Crystal record: ZnCdBr4 (P2221)

This crystal was derived from ZnAt2 (I-42d; itself a constructed crystal) by making a 2 + 2 superlattice of Zn and Cd (001) planes, then replacing At by Br.

Method
The geometry is from r2SCAN (our DFT code, 620 eV cutoff) under symmetry constraints. Single-point runs followed with the hybrid HSE06 (our DFT code). Values from PBEsol (our DFT code) follow a separate relaxation.

Computing times, on virtual CPUs of a shared AMD EPYC server
Method | k-points | One run
r2SCAN (our DFT code) | 5×5×3 | 2.1 min on 1 CPU
PBEsol (our DFT code) | 5×5×3 | 84 s on 1 CPU
r2SCAN+D3(BJ)-ATM (our DFT code) | 5×5×3 | 62 s on 1 CPU
OFR2 (VASP) | 5×5×3 | not given
HSE06 (our DFT code) | 3×3×1 | 45 s on 2 CPUs
DD-RSH-CAM (VASP) | 3×3×1 | not given
HSE06+BSE (VASP) | 5×5×3 | not given
One run is the wall time to compute the 12-atom cell from scratch, at fixed geometry with those k-points, plus any analysis of its bands, orbitals and charges, which differs between methods. One run of DD-RSH-CAM (VASP) leaves out the run for its permittivity. The time of a method with +BSE in its name includes its semilocal bands and screening, but not the run whose gap it borrows.

The formation energy's elemental references include the Br2 molecule.

Properties
Property | Method and value
Band gap (eV) | r2SCAN gives 3.46, HSE06 gives 4.16, PBEsol gives 2.84
Formation energy (eV/atom) | r2SCAN gives −1.140, PBEsol gives −0.975
Volume per atom (Å³) | r2SCAN gives 32.75, PBEsol gives 31.89
Mean static permittivity | r2SCAN gives 5.9
Harmonic-mean electron mass (m_e) | r2SCAN gives 0.393

In r2SCAN the gap is direct; the valence edge is mainly Br p; the conduction edge is mainly Cd s and Br p. The hybrid DD-RSH-CAM in the program VASP disagrees on the band gap, giving 5.60 eV. Excitons were added by the Bethe-Salpeter equation (HSE06+BSE, in VASP), on PBEsol bands moved rigidly to the gap of HSE06. The equation's k-mesh and limited bands can put its refractive index 5% off, or 10% near the absorption edge. HSE06's gap is often 1 to 3 eV too narrow in a wide-gap crystal, and about 1 eV in a thin film, which puts the excitons too low by as much, and an index up to 15% too high. In HSE06+BSE, the mean refractive index at 589 nm is 2.05.

Stability
At 0 K, r2SCAN finds no imaginary vibration at the zone centre, though PBEsol finds a vibration that is very soft or unstable.

Structure
The crystal is orthorhombic (P2221). Its primitive cell in extended XYZ format, in Å:
12
Lattice="0 5.8766 0 0 0 5.9359 11.2672 0 0" pbc="T T T"
Cd 8.559 0 2.968
Cd 5.525 2.938 2.968
Zn 2.712 2.938 0
Zn 0.105 0 0
Br 7.042 4.407 1.416
Br 1.408 1.469 4.51
Br 10.038 1.473 1.385
Br 4.046 4.411 4.551
Br 7.042 1.469 4.52
Br 1.408 4.407 1.426
Br 10.038 4.404 4.551
Br 4.046 1.465 1.385